Relaxed surfaces of Sc2GeN (P63/mmc)

Miller indices refer to the conventional cell with roughly a = 3.2 Å, c = 13.7 Å. A slab's termination, or an adsorbate's site, needn't be the most stable one. Unless it was free, the lattice is the bulk crystal's, which may come from another functional.

A (10-10) slab with Ge2 beyond the crystal's formula (Ge10N8Sc16), relaxed in r2SCAN:
34
Lattice="3.2397 0 0 0 13.4975 0 0 0 27.0577" pbc="T T F"
Ge 1.62 3.374 7.647
Sc 0 1.267 8.415
Sc 0 5.482 8.415
Ge 0 10.123 8.693
N 1.62 0.192 9.364
N 1.62 6.557 9.364
Sc 0 7.852 10.14
Sc 0 12.394 10.14
Ge 0 3.374 10.227
Ge 1.62 10.123 10.911
Sc 1.62 1.26 11.237
Sc 1.62 5.488 11.237
N 0 0.021 12.132
N 0 6.728 12.132
Sc 1.62 7.984 13.007
Sc 1.62 12.262 13.007
Ge 1.62 3.374 13.08
Ge 0 10.123 13.977
Sc 0 1.235 14.05
Sc 0 5.513 14.05
N 1.62 6.77 14.926
N 1.62 13.477 14.926
Sc 0 8.009 15.821
Sc 0 12.237 15.821
Ge 0 3.374 16.146
Ge 1.62 10.123 16.831
Sc 1.62 1.103 16.917
Sc 1.62 5.645 16.917
N 0 6.941 17.693
N 0 13.305 17.693
Ge 1.62 3.374 18.364
Sc 1.62 8.015 18.642
Sc 1.62 12.231 18.642
Ge 0 10.123 19.411

A (10-10) slab with N4Sc4 beyond the crystal's formula (Ge16N20Sc36), relaxed in r2SCAN:
72
Lattice="6.4793 0 0 0 13.4975 0 0 0 27.9929" pbc="T T F"
Sc 0 1.02 7.597
Sc 0 5.729 7.597
N 1.438 6.772 8.533
N 5.041 6.772 8.533
N 1.438 13.474 8.533
N 5.041 13.474 8.533
Ge 0 3.374 8.919
Sc 3.24 7.767 9.084
Sc 3.24 12.48 9.084
Sc 0 8.081 9.386
Sc 0 12.165 9.386
Ge 1.927 10.123 10.002
Ge 4.552 10.123 10.002
Ge 3.24 3.374 10.09
Sc 1.592 1.22 10.266
Sc 4.888 1.22 10.266
Sc 1.592 5.528 10.266
Sc 4.888 5.528 10.266
N 3.24 6.781 11.12
N 3.24 13.465 11.12
N 0 6.839 11.228
N 0 13.407 11.228
Sc 1.636 8.035 12.114
Sc 4.843 8.035 12.114
Sc 1.636 12.211 12.114
Sc 4.843 12.211 12.114
Ge 1.532 3.374 12.274
Ge 4.947 3.374 12.274
Sc 3.24 1.187 13.006
Sc 3.24 5.561 13.006
Sc 0 1.156 13.074
Sc 0 5.593 13.074
Ge 3.24 10.123 13.162
Ge 0 10.123 13.275
N 1.62 0 13.996
N 4.859 0 13.996
N 1.62 6.749 13.996
N 4.859 6.749 13.996
Ge 3.24 3.374 14.717
Ge 0 3.374 14.83
Sc 3.24 7.905 14.919
Sc 3.24 12.342 14.919
Sc 0 7.936 14.987
Sc 0 12.31 14.987
Ge 1.708 10.123 15.719
Ge 4.772 10.123 15.719
Sc 1.603 1.286 15.879
Sc 4.876 1.286 15.879
Sc 1.603 5.463 15.879
Sc 4.876 5.463 15.879
N 3.24 0.09 16.765
N 3.24 6.658 16.765
N 0 0.033 16.873
N 0 6.716 16.873
Sc 1.648 7.969 17.727
Sc 4.831 7.969 17.727
Sc 1.648 12.277 17.727
Sc 4.831 12.277 17.727
Ge 0 10.123 17.903
Ge 1.312 3.374 17.991
Ge 5.167 3.374 17.991
Sc 3.24 1.332 18.607
Sc 3.24 5.416 18.607
Sc 0 1.018 18.909
Sc 0 5.731 18.909
Ge 3.24 10.123 19.074
N 1.801 0.023 19.46
N 4.678 0.023 19.46
N 1.801 6.725 19.46
N 4.678 6.725 19.46
Sc 3.24 7.769 20.396
Sc 3.24 12.478 20.396
